Relaxed surfaces of GaTeBeAs (R3m)

Miller indices refer to the conventional cell with roughly a = 4.0 Å, c = 19.6 Å. A slab's termination, or an adsorbate's site, needn't be the most stable one. Unless it was free, the lattice is the bulk crystal's, which may come from another functional.

A (01-18) slab (7 As, 7 Be, 7 Ga and 7 Te atoms), relaxed in r2SCAN+rVV10 with the first 12 atoms held:
28
Lattice="3.9925 0 0 0 11.2892 0 0 0 26.4269" pbc="T T F"
As 1.996 4.246 11.143
Ga 0 5.64 11.12
Be 0 0.135 11.317
Te 1.996 10.005 11.306
As 0 1.422 13.139
Ga 1.996 2.816 13.115
Te 0 7.181 13.301
Be 1.996 8.6 13.312
As 1.996 9.887 15.134
Ga 0 11.282 15.11
Te 1.996 4.357 15.296
Be 0 5.776 15.307
As 1.996 9.757 6.972
Te 1.996 4.259 7.119
Ga 0 10.904 7.649
Be 0 5.412 7.722
As 0 7.073 9.137
Ga 1.996 8.456 9.09
Be 1.996 3.045 9.245
Te 0 1.599 9.338
As 0 7.072 17.125
Ga 1.996 8.454 17.126
Te 0 1.561 17.284
Be 1.996 3.009 17.41
Ga 0 5.261 18.738
Be 0 11.012 18.774
As 1.996 4.096 19.375
Te 1.996 9.884 19.405

A (11-20) slab (7 As, 7 Be, 7 Ga and 7 Te atoms), relaxed in r2SCAN+rVV10:
28
Lattice="6.9097 0 0 -2.307 6.5191 0 0 0 26.2376" pbc="T T F"
As 4.733 4.005 6.889
Te 2.515 0.883 6.968
Be 2.804 3.196 7.56
Ga -2.072 6.27 7.611
Ga 5.682 3.331 9.038
Be 3.598 0.125 9.057
As 5.694 0.887 9.146
Te 1.31 4.198 9.128
Ga 6.841 0.036 11.145
Te 2.453 0.928 11.105
Be 2.484 3.384 11.13
As 4.595 4.118 11.104
Be 3.606 0.124 13.119
As 5.706 0.876 13.119
Ga 5.709 3.313 13.119
Te 1.319 4.193 13.119
Ga 6.841 0.036 15.093
Te 2.453 0.928 15.132
Be 2.484 3.384 15.107
As 4.595 4.118 15.134
As 5.694 0.887 17.092
Te 1.31 4.198 17.109
Be 3.598 0.125 17.181
Ga 5.682 3.331 17.199
Ga -2.072 6.27 18.627
Be 2.804 3.196 18.678
Te 2.515 0.883 19.27
As 4.733 4.005 19.349

A (01-18) slab (14 As, 14 Be, 14 Ga and 14 Te atoms), relaxed in r2SCAN+rVV10 with the first 28 atoms held:
56
Lattice="3.9925 0 0 0 22.5784 0 0 0 28.2362" pbc="T T F"
Be 0 0.128 11.131
Te 1.996 9.998 11.12
Be 0 11.417 11.131
Te 1.996 21.287 11.12
Ga 1.996 2.81 12.929
Ga 1.996 14.099 12.929
As 0 1.415 12.953
As 0 12.704 12.953
Te 0 7.174 13.115
Be 1.996 8.593 13.126
Te 0 18.463 13.115
Be 1.996 19.882 13.126
As 1.996 9.88 14.948
Ga 0 11.275 14.924
As 1.996 21.169 14.948
Ga 0 22.564 14.924
Te 1.996 4.35 15.11
Be 0 5.769 15.121
Te 1.996 15.639 15.11
Be 0 17.058 15.121
As 0 7.056 16.943
Ga 1.996 8.451 16.92
As 0 18.345 16.943
Ga 1.996 19.74 16.92
Te 0 1.526 17.105
Be 1.996 2.945 17.116
Te 0 12.815 17.105
Be 1.996 14.234 17.116
Te 1.996 4.114 6.958
Be 0 5.193 7.519
As 0 18.17 8.757
As 0 6.928 8.897
Te 0 1.349 9.046
Te 0 12.65 8.986
Be 1.996 2.721 9.079
Ga 1.996 8.1 9.395
Ga 1.996 19.325 9.421
Be 1.996 13.825 9.562
As 1.996 4.133 10.888
As 1.996 15.518 10.939
Ga 0 16.91 10.897
Ga 0 5.489 11.031
Ga 0 5.402 18.601
Ga 0 16.872 18.927
As 1.996 15.5 18.953
As 1.996 4.183 19.068
Te 1.996 9.819 19.137
Be 0 11.26 19.139
Te 1.996 21.299 19.097
Be 0 0.147 19.209
Ga 1.996 13.589 20.493
Ga 1.996 2.313 20.638
Be 1.996 19.446 20.589
As 0 12.434 21.095
As 0 1.169 21.235
Te 0 18.335 21.212

A (01-15) slab (6 As, 6 Be, 6 Ga and 6 Te atoms), relaxed in r2SCAN+rVV10 with the first 8 atoms held:
24
Lattice="3.9925 0 0 1.9963 8.6971 0 0 0 28.6864" pbc="T T F"
Be 3.993 2.915 12.309
Te 1.996 1.532 12.624
Ga 1.996 5.938 13.445
As 3.993 4.586 13.787
Be 1.996 0.624 14.899
Te 1.996 7.938 15.214
Ga 3.993 3.647 16.034
As 1.996 2.295 16.377
Te 1.998 5.935 7.224
Be 3.994 7.18 7.569
Ga 3.995 1.762 8.497
As 1.998 0.441 8.551
Be 1.997 5.255 9.588
Te 3.993 3.877 10.026
Ga 3.993 8.224 10.912
As 1.997 6.855 11.15
Be 1.996 6.988 17.489
Te 3.992 5.605 17.812
Ga 1.996 1.44 18.718
As 3.992 0.027 18.889
Be 3.992 4.656 20.182
Te 1.995 3.26 20.563
Ga 1.995 7.308 20.858
As 3.991 6.312 21.728
